Relaxed structures from a DFT study of gaseous i-Si4H10; name: isotetrasilane

They can include metastable forms and fragments. An ion may have rearranged or come apart. Learned potentials proposed many of the starting structures.

The neutral form of SiH(SiH3)3 (10 H and 4 Si atoms, singlet), relaxed in ωB97X-D3(BJ):
14
pbc="F F F"
Si -0.424 -0.405 0.386
H -1.324 -1.266 1.205
Si -0.956 -0.606 -1.868
H -2.357 -0.176 -2.124
H -0.041 0.262 -2.658
H -0.795 -2.01 -2.33
Si 1.791 -1.044 0.69
H 2.194 -0.904 2.115
H 1.999 -2.456 0.271
H 2.663 -0.169 -0.138
Si -0.656 1.82 1.015
H -2.053 2.288 0.809
H 0.252 2.654 0.181
H -0.294 2.01 2.445

The cation of SiH(SiH3)3 (10 H and 4 Si atoms, charge +1, doublet), relaxed in ωB97X-D3(BJ):
14
pbc="F F F"
Si -0.758 -0.343 0.337
H -1.76 -1.421 0.507
Si 0.005 -0.181 -1.966
H -1.35 -0.109 -2.572
H 0.768 1.082 -1.999
H 0.774 -1.371 -2.376
Si 1.457 -1.33 0.487
H 1.582 -1.201 1.963
H 1.346 -2.716 -0.003
H 2.418 -0.488 -0.252
Si -1.082 1.746 1.341
H -2.254 2.349 0.668
H 0.167 2.497 1.085
H -1.313 1.487 2.779

The anion of SiH(SiH3)3 (10 H and 4 Si atoms, charge -1, doublet), relaxed in ωB97X-D3(BJ):
14
pbc="F F F"
Si -0.167 -0.548 0.098
H -1.211 -1.126 1.022
Si -1.474 -0.48 -1.953
H -2.85 0.142 -2.147
H -0.642 0.179 -3.016
H -1.676 -1.885 -2.451
Si 1.834 -1.124 1.364
H 2.059 -0.919 2.854
H 2.147 -2.584 1.176
H 2.997 -0.41 0.734
Si -0.243 1.74 0.512
H -1.461 2.223 1.243
H -0.224 2.538 -0.758
H 0.911 2.254 1.323
